Relaxed point defects in MgAl6O10 (Cm)

Each is one defect in a periodic cell, named by the atoms that it adds and removes. Nearby atoms may have rearranged, and its site needn't be the most stable one. Unless it was free, the lattice is the bulk crystal's, which may come from another functional.

One interstitial Mg atom (Al72Mg13O120, charge +2), loosely relaxed in r2SCAN:
205
Lattice="9.7719 0 0.0044 4.886 8.5015 0.0022 -3.3995 0 22.871" pbc="T T T"
Mg 0.009 0 0.029
Mg 4.895 2.833 0.031
Mg 9.781 5.667 0.064
O 1.805 0.002 0.733
O 4.001 1.271 0.729
O 8.887 1.562 0.732
O 6.691 2.831 0.735
O 8.886 4.099 0.733
O 4.005 4.398 0.729
O 11.583 5.667 0.738
O 4.005 6.937 0.73
O 8.886 7.236 0.732
O 6.532 0.002 0.849
O 1.647 2.832 0.847
O 6.529 5.668 0.849
Al 4.899 0.001 1.81
Al 2.458 1.416 1.812
Al 7.344 1.418 1.815
Al 9.785 2.832 1.812
Al 7.343 4.248 1.811
Al 2.46 4.251 1.809
Al 4.899 5.667 1.812
Al 7.343 7.087 1.811
Al 12.231 7.084 1.813
O 3.27 0.001 2.805
O 8.156 2.833 2.807
O 3.271 5.667 2.805
O 3.101 2.834 2.949
O 7.988 5.668 2.949
O 7.987 -0.001 2.952
O 5.802 1.262 2.953
O 0.916 1.572 2.95
O 10.688 4.097 2.953
O 5.803 4.405 2.952
O 5.803 6.93 2.953
O 10.688 7.238 2.953
Mg 0.021 0 3.568
Mg 4.907 2.834 3.57
Mg 9.793 5.668 3.574
Al 1.646 2.835 4.128
Al 6.534 5.667 4.129
Al 11.418 8.5 4.132
Mg 3.27 0 4.712
Mg 8.156 2.833 4.715
Mg 3.27 5.667 4.713
O 5.08 -0.001 5.413
O 7.258 1.26 5.418
O 2.372 1.574 5.415
O 9.966 2.834 5.415
O 2.372 4.095 5.416
O 7.259 4.407 5.417
O 5.08 5.667 5.412
O 7.259 6.928 5.417
O 12.144 7.241 5.42
O 0.032 0 5.555
O 4.918 2.834 5.557
O 9.804 5.668 5.56
Al 8.155 0 6.483
Al 0.835 1.429 6.47
Al 5.72 1.404 6.473
Al 3.269 2.834 6.481
Al 10.607 4.238 6.475
Al 5.721 4.263 6.471
Al 8.155 5.668 6.482
Al 5.721 7.072 6.471
Al 10.606 7.097 6.476
O 1.572 -0.001 7.606
O 6.531 0 7.558
O 9.015 1.334 7.568
O 4.128 1.501 7.567
O 1.645 2.834 7.556
O 6.458 2.835 7.609
O 4.129 4.168 7.567
O 9.014 4.334 7.569
O 6.531 5.667 7.557
O 11.344 5.668 7.611
O 9.014 7.001 7.569
O 4.129 7.167 7.566
Al 3.31 0.001 8.255
Al 8.196 2.834 8.257
Al 3.31 5.668 8.256
Al 4.999 2.836 8.888
Al 9.884 5.668 8.89
Al 4.999 8.5 8.888
Al 6.453 0.001 9.397
Al 1.566 2.834 9.395
Al 6.453 5.667 9.393
O 0.642 1.418 9.847
O 5.528 1.416 9.85
O 8.208 0 9.883
O 3.322 2.835 9.881
O 10.414 4.25 9.853
O 5.528 4.254 9.852
O 8.207 5.668 9.885
O 5.529 7.082 9.852
O 10.414 7.087 9.852
O 3.334 0.001 9.978
O 8.221 2.834 9.98
O 3.332 5.668 9.979
Al 4.013 1.418 11.034
Al 8.899 1.417 11.036
Al 4.011 4.25 11.037
Al 8.903 4.251 11.039
Al 4.011 7.086 11.036
Al 8.902 7.086 11.039
O -0.199 0.004 12.082
O 4.687 2.831 12.085
O 4.713 5.669 12.149
O 9.58 5.669 12.087
O 4.715 0.002 12.153
O 2.492 1.423 12.181
O 7.378 1.411 12.183
O -0.17 2.833 12.151
O 2.491 4.247 12.183
O 7.383 4.251 12.182
O 2.491 7.09 12.182
O 7.383 7.085 12.182
Al 6.462 0.001 12.684
Al 1.577 2.835 12.682
Al 6.465 5.668 12.651
Al 3.025 0.01 13.176
Al 7.911 2.825 13.178
Al 3.009 5.669 13.175
Al -0.19 0.018 13.821
Al 4.696 2.818 13.823
Al 9.612 5.668 13.825
O -1.029 1.552 14.449
O 6.46 2.849 14.42
O 3.874 4.365 14.449
O 1.593 5.669 14.421
O 3.875 6.972 14.449
O 6.46 8.488 14.42
O 6.377 0.002 14.515
O 3.857 1.284 14.452
O 1.491 2.833 14.514
O 8.753 4.143 14.453
O 6.374 5.668 14.494
O 8.752 7.193 14.453
Al 7.191 4.245 15.517
Al 4.731 5.668 15.505
Al 7.19 7.093 15.518
Al 4.776 0.006 15.613
Al 7.178 1.378 15.633
Al 2.293 1.457 15.632
Al -0.11 2.829 15.611
Al 2.277 4.221 15.628
Al 2.278 7.116 15.629
O 0.675 1.407 16.482
O 5.56 1.429 16.484
O 3.127 2.845 16.489
O 0.66 4.253 16.486
O 5.592 4.312 16.53
O 7.934 5.668 16.533
O 5.592 7.025 16.53
O 10.432 7.084 16.49
O 3.127 8.493 16.489
O 7.982 2.847 16.59
O 3.12 5.669 16.587
O 7.982 8.489 16.59
Al -0.142 0.01 17.165
Al 4.744 2.826 17.167
Al 9.643 5.668 17.168
Mg 6.372 5.668 17.812
Al 3.12 0.009 18.454
Al 8.006 2.826 18.456
Al 3.104 5.668 18.454
O 4.761 2.855 18.95
O 4.76 8.482 18.949
O 7.161 4.303 19.013
O 4.803 5.669 19.015
O 9.61 5.669 18.951
O 7.161 7.033 19.012
O 2.298 1.413 19.05
O 7.183 1.423 19.053
O -0.143 2.844 19.053
O 2.315 4.247 19.051
O 2.314 7.089 19.052
O 9.629 8.492 19.058
Al -1.802 0.007 19.986
Al 0.687 1.45 19.986
Al 5.573 1.383 19.99
Al 3.085 2.828 19.987
Al 0.699 4.224 19.987
Al 10.47 7.113 19.992
Al 5.555 4.236 20.096
Al 8.022 5.668 20.095
Al 5.555 7.099 20.095
O 6.374 0.001 20.981
O 1.488 2.834 20.977
O 6.375 5.668 20.995
O -0.846 1.231 21.128
O 4.039 1.604 21.13
O 6.194 2.838 21.143
O 4.03 4.088 21.147
O 8.91 4.417 21.148
O 1.282 5.668 21.125
O 8.91 6.919 21.148
O 4.029 7.248 21.146
O 6.194 8.498 21.143
Mg 3.138 0.023 21.755
Mg 8.024 2.812 21.757
Mg 3.099 5.668 21.755
Al -0.138 0.008 22.352
Al 4.748 2.826 22.354
Al 9.648 5.668 22.356

One interstitial Al atom (Al73Mg12O120, charge +3), relaxed in r2SCAN:
205
Lattice="9.7719 0 0.0044 4.886 8.5015 0.0022 -3.3995 0 22.871" pbc="T T T"
Mg 0.009 0 0.04
Mg 4.896 2.833 0.042
Mg 9.781 5.667 0.059
O 4.003 1.268 0.719
O 8.889 1.566 0.721
O 6.694 2.834 0.724
O 8.888 4.101 0.721
O 4.002 4.399 0.719
O 11.581 5.667 0.726
O 4.002 6.936 0.719
O 8.888 7.234 0.72
O 6.694 8.501 0.724
O 6.533 0.003 0.85
O 1.648 2.831 0.848
O 6.529 5.668 0.85
Al 4.9 0.001 1.813
Al 2.46 1.414 1.815
Al 7.345 1.419 1.817
Al 9.786 2.833 1.815
Al 7.344 4.249 1.815
Al 2.459 4.251 1.812
Al 4.898 5.667 1.816
Al 7.344 7.086 1.814
Al 12.231 7.084 1.817
O 8.157 2.834 2.802
O 3.27 5.667 2.799
O 8.157 8.501 2.801
O 7.989 0 2.946
O 5.803 1.264 2.947
O 0.916 1.57 2.945
O 3.103 2.833 2.944
O 10.688 4.097 2.947
O 5.802 4.404 2.947
O 7.989 5.668 2.943
O 5.802 6.931 2.947
O 10.688 7.238 2.947
Mg 0.021 0 3.575
Mg 4.907 2.833 3.577
Mg 9.793 5.668 3.579
Al 6.533 0 4.132
Al 1.647 2.834 4.13
Al 6.534 5.668 4.132
Mg 3.27 0 4.712
Mg 8.156 2.833 4.715
Mg 3.27 5.667 4.713
O 5.079 0 5.41
O 7.258 1.26 5.416
O 2.372 1.573 5.413
O 9.965 2.834 5.412
O 2.373 4.095 5.413
O 7.259 4.407 5.415
O 5.08 5.667 5.41
O 7.259 6.928 5.415
O 12.144 7.241 5.418
O 0.032 0 5.556
O 4.918 2.834 5.559
O 9.804 5.668 5.561
Al 8.155 0 6.482
Al 0.834 1.429 6.469
Al 5.72 1.405 6.472
Al 3.269 2.834 6.48
Al 10.606 4.238 6.473
Al 5.72 4.263 6.47
Al 8.156 5.668 6.482
Al 5.72 7.072 6.47
Al 10.606 7.097 6.474
O 1.573 0 7.608
O 6.53 0 7.557
O 9.015 1.333 7.572
O 4.129 1.501 7.57
O 1.644 2.834 7.554
O 6.459 2.835 7.611
O 4.13 4.167 7.571
O 9.015 4.335 7.572
O 6.531 5.668 7.556
O 11.344 5.668 7.613
O 9.015 7 7.573
O 4.13 7.168 7.57
Al 3.309 0 8.254
Al 8.195 2.834 8.256
Al 3.309 5.668 8.255
Al 0.114 0 8.881
Al 5 2.835 8.884
Al 9.886 5.668 8.886
Al 6.45 0.001 9.39
Al 1.563 2.834 9.388
Al 6.45 5.668 9.387
O 8.204 0 9.889
O 0.639 1.42 9.852
O 5.526 1.415 9.854
O 3.317 2.835 9.886
O 10.413 4.249 9.858
O 5.527 4.254 9.858
O 8.203 5.668 9.892
O 5.527 7.082 9.858
O 10.413 7.088 9.858
O 3.33 0 9.982
O 8.217 2.836 9.984
O 3.33 5.668 9.984
Al 4.009 1.417 11.025
Al 8.896 1.418 11.027
Al 4.01 4.249 11.029
Al 8.901 4.252 11.032
Al 4.01 7.088 11.029
Al 8.9 7.085 11.031
O -0.198 0.007 12.08
O 4.688 2.829 12.083
O 9.581 5.669 12.086
O 4.709 -0.001 12.164
O 2.488 1.425 12.19
O 7.374 1.41 12.192
O -0.176 2.836 12.162
O 2.495 4.243 12.196
O 7.383 4.253 12.197
O 4.709 5.669 12.164
O 2.495 7.095 12.195
O 7.382 7.083 12.197
Al 6.46 5.668 12.645
Al 6.456 0.001 12.679
Al 1.571 2.835 12.677
Al 3.024 0.012 13.166
Al 7.911 2.823 13.168
Al 3.012 5.669 13.163
Al -0.195 0.026 13.81
Al 4.691 2.81 13.814
Al 9.622 5.668 13.815
O 6.453 2.86 14.436
O 1.605 5.669 14.428
O 6.452 8.477 14.436
O 6.376 0.002 14.524
O 3.855 1.277 14.459
O -1.031 1.559 14.457
O 1.49 2.834 14.522
O 8.753 4.162 14.476
O 3.892 4.358 14.469
O 6.375 5.668 14.516
O 3.892 6.98 14.469
O 8.752 7.175 14.475
Al 7.195 4.237 15.505
Al 4.724 5.668 15.494
Al 7.194 7.1 15.505
Al 4.777 0.008 15.612
Al 7.182 1.376 15.63
Al 2.296 1.46 15.628
Al -0.109 2.827 15.61
Al 2.276 4.223 15.625
Al 2.276 7.114 15.626
O 0.678 1.4 16.486
O 5.564 1.435 16.489
O 3.13 2.85 16.495
O 0.656 4.254 16.492
O 10.428 7.083 16.496
O 3.13 8.488 16.495
O 7.978 2.854 16.591
O 5.623 4.366 16.614
O 3.128 5.669 16.587
O 7.872 5.668 16.617
O 5.624 6.972 16.614
O 7.978 8.483 16.591
Al -0.145 0.016 17.174
Al 4.741 2.819 17.176
Al 9.65 5.668 17.177
Al 6.374 5.668 17.809
Al 3.121 0.011 18.44
Al 8.007 2.824 18.443
Al 3.103 5.668 18.44
O 4.765 2.862 18.949
O 7.128 4.359 18.918
O 4.868 5.669 18.916
O 7.128 6.978 18.917
O 4.765 8.475 18.95
O 9.602 5.668 18.952
O 2.296 1.403 19.05
O 7.181 1.432 19.052
O -0.15 2.851 19.053
O 2.325 4.251 19.051
O 2.323 7.086 19.052
O 9.621 8.485 19.058
Al -1.801 0.009 19.99
Al 5.571 1.382 19.993
Al 0.686 1.452 19.991
Al 3.085 2.826 19.991
Al 0.701 4.225 19.991
Al 10.472 7.11 19.996
Al 5.549 4.223 20.103
Al 8.036 5.668 20.103
Al 5.548 7.111 20.102
O 6.374 0 20.978
O 1.489 2.834 20.975
O 6.375 5.667 20.96
O -0.84 1.22 21.122
O 4.046 1.614 21.124
O 6.208 2.849 21.127
O 4.034 4.105 21.13
O 8.894 4.412 21.132
O 1.271 5.668 21.12
O 8.894 6.924 21.133
O 4.033 7.23 21.13
O 6.207 8.486 21.126
Mg 3.146 0.036 21.773
Mg 8.032 2.799 21.776
Mg 3.084 5.668 21.775
Al -0.134 0.003 22.362
Al 4.752 2.831 22.365
Al 9.643 5.668 22.367

O in place of one Mg atom (Al72Mg11O121, charge -2), loosely relaxed in r2SCAN:
204
Lattice="9.7719 0 0.0044 4.886 8.5015 0.0022 -3.3995 0 22.871" pbc="T T T"
Mg 0.047 0.011 0.044
Mg 4.924 2.883 0.012
Mg 9.75 5.729 0.061
O 4.036 1.323 0.672
O 8.931 1.593 0.697
O 6.718 2.825 0.702
O 8.877 4.132 0.701
O 3.97 4.413 0.689
O 11.567 5.727 0.701
O 4.023 6.94 0.699
O 1.838 0.041 0.8
O 6.587 0.023 0.824
O 1.637 2.906 0.808
O 6.502 5.636 0.825
O 8.867 7.287 0.859
Al 4.985 0.076 1.801
Al 7.435 1.418 1.809
Al 2.485 1.543 1.794
Al 9.792 2.897 1.801
Al 7.316 4.208 1.816
Al 2.403 4.331 1.796
Al 4.859 5.596 1.812
Al 7.26 7.014 1.841
Al 12.28 7.122 1.812
O 8.194 2.836 2.773
O 3.228 5.692 2.769
O 3.61 0.597 2.942
O 5.96 1.305 2.924
O 0.926 1.672 2.904
O 3.065 3.017 2.917
O 10.637 4.187 2.947
O 5.759 4.29 2.944
O 7.936 5.562 2.937
O 10.726 7.284 2.93
O 8.101 0 2.955
O 5.669 6.761 2.956
O 7.505 8.082 3.292
Mg 4.814 2.678 3.599
Mg 9.719 5.785 3.595
Mg 5.176 8.495 3.581
Al 6.564 0.009 4.145
Al 1.651 2.871 4.136
Al 6.511 5.609 4.159
Mg 8.159 2.807 4.674
Mg 3.28 5.662 4.669
O 7.302 1.26 5.443
O 2.337 1.652 5.406
O 9.937 2.85 5.425
O 2.366 4.137 5.438
O 7.246 4.322 5.444
O 12.182 7.214 5.431
O 10.048 8.489 5.411
O 5.036 5.6 5.451
O 7.203 6.789 5.463
O 4.915 2.811 5.575
O 9.798 5.649 5.572
O 4.926 8.48 5.565
Al 0.872 1.41 6.423
Al 5.702 1.357 6.441
Al 3.254 2.796 6.45
Al 5.742 7.042 6.449
Al 10.587 7.107 6.431
Al 5.714 4.224 6.485
Al 10.603 4.233 6.476
Al 8.137 5.651 6.466
Al 13.057 8.482 6.48
O 9.031 1.31 7.589
O 4.13 1.488 7.591
O 1.631 2.838 7.58
O 6.452 2.8 7.635
O 4.119 4.127 7.6
O 9.011 4.324 7.593
O 6.51 5.606 7.605
O 11.34 5.656 7.63
O 9.021 6.968 7.596
O 4.14 7.152 7.59
O 6.458 8.482 7.624
O 11.438 8.481 7.586
Al 8.193 2.81 8.247
Al 3.305 5.648 8.245
Al 8.194 8.479 8.221
Al 4.982 2.805 8.875
Al 9.874 5.664 8.875
Al 5.006 8.487 8.873
Al 1.552 2.823 9.393
Al 6.436 5.639 9.409
Al 11.332 8.484 9.399
O 0.641 1.399 9.872
O 5.525 1.401 9.876
O 3.306 2.815 9.911
O 5.517 4.219 9.878
O 10.408 4.246 9.871
O 8.195 5.652 9.914
O 5.527 7.071 9.875
O 10.414 7.066 9.878
O 13.09 8.487 9.911
O 8.225 2.82 9.982
O 3.338 5.652 9.981
O 8.223 8.483 9.967
Al 4.005 1.399 11.043
Al 8.899 1.402 11.05
Al 4.01 4.232 11.05
Al 8.899 4.241 11.05
Al 4.011 7.072 11.047
Al 8.894 7.072 11.046
O 4.677 2.817 12.116
O 9.566 5.657 12.118
O 4.682 8.49 12.116
O 2.487 1.4 12.194
O 7.379 1.407 12.198
O -0.166 2.823 12.158
O 2.491 4.241 12.196
O 7.376 4.239 12.196
O 4.719 5.655 12.161
O 2.491 7.073 12.195
O 7.376 7.076 12.198
O 9.602 8.488 12.162
Al 1.583 2.822 12.696
Al 6.467 5.658 12.699
Al 11.352 8.492 12.697
Al 7.911 2.825 13.213
Al 3.025 5.658 13.211
Al 7.911 8.49 13.215
Al 4.704 2.826 13.862
Al 9.591 5.66 13.864
Al 4.704 8.495 13.864
O 6.468 2.829 14.43
O 1.583 5.662 14.429
O 6.468 8.495 14.434
O 3.862 1.284 14.461
O -1.024 1.537 14.46
O 1.488 2.826 14.52
O 8.747 4.119 14.462
O 3.861 4.371 14.461
O 6.374 5.665 14.523
O 3.862 6.953 14.461
O 8.749 7.204 14.464
O 11.263 8.497 14.522
Al 2.285 1.441 15.643
Al 7.173 1.385 15.646
Al -0.118 2.829 15.626
Al 2.286 4.218 15.644
Al 7.172 4.277 15.642
Al 4.768 5.666 15.628
Al 2.288 7.111 15.641
Al 7.171 7.054 15.649
Al 9.654 8.498 15.629
O 0.67 1.414 16.495
O 5.556 1.415 16.49
O 3.117 2.829 16.493
O 0.669 4.247 16.489
O 5.556 4.251 16.492
O 8.003 5.665 16.495
O 5.554 7.082 16.497
O 10.445 7.084 16.493
O 3.119 8.498 16.496
O 7.987 2.833 16.606
O 3.103 5.667 16.605
O 7.989 8.499 16.607
Al 4.748 2.833 17.165
Al 9.634 5.667 17.166
Al 4.748 8.5 17.18
Al 3.119 0.008 18.477
Al 7.999 2.849 18.478
Al 3.119 5.681 18.475
O 4.75 2.848 18.936
O 9.637 5.682 18.937
O -0.137 0.009 18.959
O 4.762 0.016 19.045
O 2.301 4.254 19.033
O 7.185 4.278 19.046
O 2.299 1.429 19.052
O 7.192 1.421 19.052
O -0.135 2.842 19.052
O 4.752 5.692 19.067
O 2.314 7.108 19.058
O 7.182 7.092 19.056
Al -1.792 0.017 20
Al 5.58 1.407 19.987
Al 0.691 1.455 19.997
Al 3.094 2.847 19.976
Al 0.69 4.241 19.977
Al 5.577 4.294 19.99
Al 7.977 5.685 19.989
Al 5.578 7.076 20.011
Al 10.466 7.126 19.986
O 6.379 0.015 20.988
O 1.493 2.853 20.966
O 6.375 5.686 20.997
O -0.857 1.258 21.144
O 4.041 1.61 21.118
O 6.185 2.854 21.113
O 4.03 4.089 21.12
O 8.92 4.451 21.117
O 1.296 5.681 21.112
O 8.924 6.932 21.117
O 1.299 0.005 21.156
O 4.037 7.277 21.181
Mg 3.144 0.023 21.723
Mg 8.011 2.868 21.718
Mg 3.118 5.672 21.722
Al 4.765 2.852 22.323
Al 9.635 5.696 22.323
Al -0.13 0.038 22.369

O in place of one Mg atom (Al72Mg11O121, charge +1, atomic moments summing to 0.9 μB), loosely relaxed in r2SCAN:
204
Lattice="9.7719 0 0.0044 4.886 8.5015 0.0022 -3.3995 0 22.871" pbc="T T T"
Mg 9.701 0.002 0.01
O 3.989 1.256 0.723
O 8.879 1.579 0.737
O 6.69 2.847 0.734
O 8.89 4.121 0.722
O 4.003 4.378 0.718
O 11.572 5.657 0.732
O 3.987 6.923 0.729
O 8.873 7.236 0.73
O 6.652 8.499 0.718
O 1.643 2.826 0.822
O 6.524 5.678 0.824
O 6.518 0.007 0.947
Al 4.899 0.001 1.824
Al 2.44 1.42 1.809
Al 7.331 1.421 1.808
Al 9.777 2.84 1.8
Al 2.452 4.245 1.799
Al 7.339 4.256 1.797
Al 4.892 5.662 1.799
Al 7.325 7.08 1.813
Al 12.215 7.086 1.81
O 3.247 0 2.797
O 8.149 2.845 2.805
O 3.263 5.658 2.799
O 0.908 1.572 2.941
O 3.092 2.83 2.941
O 10.683 4.091 2.944
O 5.795 4.411 2.941
O 7.976 5.671 2.943
O 5.792 6.93 2.944
O 7.984 0 2.974
O 5.785 1.272 2.982
O 10.672 7.231 2.98
Mg 0.017 0.002 3.572
Mg 4.896 2.847 3.575
Mg 9.78 5.655 3.575
Al 6.526 0.001 4.14
Al 1.638 2.833 4.128
Al 6.523 5.667 4.13
Mg 3.268 0 4.712
Mg 8.144 2.829 4.714
Mg 3.259 5.672 4.71
O 5.072 -0.001 5.424
O 7.25 1.26 5.428
O 2.365 1.574 5.412
O 9.958 2.832 5.412
O 2.363 4.094 5.411
O 7.248 4.407 5.414
O 5.072 5.668 5.41
O 7.251 6.927 5.414
O 12.136 7.241 5.429
O 0.027 0 5.559
O 4.909 2.836 5.561
O 9.795 5.665 5.562
Al 8.148 0 6.494
Al 0.828 1.429 6.478
Al 5.713 1.405 6.484
Al 3.261 2.835 6.486
Al 10.598 4.237 6.482
Al 5.712 4.264 6.48
Al 8.147 5.666 6.488
Al 5.714 7.072 6.48
Al 10.599 7.096 6.486
O 1.566 0 7.608
O 6.525 -0.001 7.567
O 9.009 1.334 7.571
O 4.119 1.501 7.569
O 1.638 2.833 7.558
O 6.449 2.835 7.612
O 4.119 4.17 7.566
O 9.004 4.331 7.567
O 6.524 5.667 7.56
O 11.335 5.666 7.614
O 9.005 7 7.571
O 4.122 7.166 7.568
Al 3.305 -0.001 8.269
Al 8.189 2.833 8.27
Al 3.303 5.668 8.268
Al 0.107 0 8.903
Al 4.99 2.832 8.906
Al 9.875 5.669 8.908
Al 6.454 0 9.416
Al 1.567 2.834 9.41
Al 6.452 5.666 9.412
O 8.21 -0.001 9.892
O 0.641 1.419 9.852
O 5.525 1.415 9.856
O 3.321 2.833 9.889
O 10.411 4.249 9.855
O 5.524 4.252 9.853
O 8.207 5.667 9.891
O 5.528 7.083 9.854
O 10.41 7.087 9.858
O 3.334 0 9.988
O 8.22 2.833 9.988
O 3.334 5.668 9.986
Al 4.012 1.414 11.067
Al 8.9 1.418 11.066
Al 8.899 4.249 11.066
Al 4.013 4.252 11.064
Al 4.015 7.083 11.064
Al 8.898 7.087 11.069
O -0.197 0 12.101
O 4.685 2.833 12.103
O 9.571 5.668 12.105
O 4.725 0 12.159
O 2.493 1.415 12.192
O 7.38 1.415 12.189
O -0.162 2.834 12.152
O 2.491 4.249 12.186
O 7.377 4.251 12.188
O 4.724 5.668 12.154
O 2.493 7.086 12.187
O 7.379 7.085 12.194
Al 6.471 0 12.703
Al 1.585 2.833 12.7
Al 6.471 5.668 12.702
Al 3.021 0 13.218
Al 7.905 2.833 13.211
Al 3.019 5.668 13.209
Al -0.176 0 13.852
Al 4.706 2.832 13.856
Al 9.592 5.669 13.858
O 1.583 0.001 14.438
O 6.467 2.832 14.425
O 1.581 5.669 14.423
O 6.381 0 14.522
O 3.864 1.292 14.462
O -1.021 1.539 14.453
O 1.492 2.832 14.518
O 8.748 4.127 14.454
O 3.861 4.375 14.45
O 6.378 5.67 14.519
O 3.865 6.962 14.455
O 8.75 7.21 14.465
Al 4.772 0.001 15.624
Al 2.291 1.448 15.641
Al 7.174 1.385 15.63
Al -0.114 2.836 15.606
Al 2.286 4.219 15.623
Al 7.171 4.282 15.626
Al 4.772 5.665 15.608
Al 2.289 7.117 15.628
Al 7.176 7.056 15.643
O -1.766 0 16.501
O 0.674 1.429 16.501
O 5.566 1.412 16.498
O 3.115 2.838 16.5
O 0.673 4.247 16.485
O 5.558 4.254 16.485
O 8 5.665 16.502
O 5.559 7.074 16.502
O 10.452 7.091 16.501
O 3.107 0.001 16.614
O 7.987 2.834 16.587
O 3.099 5.666 16.584
Al -0.128 0.001 17.133
Al 4.752 2.835 17.142
Al 9.637 5.668 17.138
Al 7.986 2.845 18.412
Al 3.103 5.647 18.408
Al 3.138 0.006 18.467
O -0.064 0.001 18.949
O 4.762 2.819 18.934
O 9.644 5.689 18.933
O -0.155 2.901 19.006
O 7.176 4.244 19.037
O 4.736 5.598 18.998
O 7.186 7.084 19.049
O 4.779 0.002 19.05
O 2.303 1.424 19.053
O 7.247 1.416 19.078
O 2.294 4.256 19.053
O 2.368 7.084 19.065
Al 0.677 1.561 19.839
Al 5.553 6.937 19.833
Al 7.965 5.641 19.933
Al 10.504 7.135 19.936
Al -1.74 0 19.964
Al 5.603 1.378 19.964
Al 3.095 2.848 19.962
Al 5.575 4.231 19.971
Al 0.688 4.268 19.965
O 1.48 2.85 20.944
O 6.37 5.658 20.933
O 11.319 8.497 20.97
O -0.687 1.214 21.121
O 4.052 1.646 21.098
O 6.184 2.807 21.138
O 4.039 4.081 21.132
O 8.918 4.439 21.127
O 1.269 5.716 21.131
O 8.914 6.856 21.091
O 4.184 7.279 21.117
O 6.472 8.48 21.243
O 7.734 8.434 21.554
Mg 8.041 2.802 21.699
Mg 3.141 5.7 21.695
Al 4.75 2.843 22.358
Al 9.632 5.648 22.375
Al 4.705 8.491 22.421
Mg 1.513 2.802 22.869
Mg 6.391 5.691 22.863
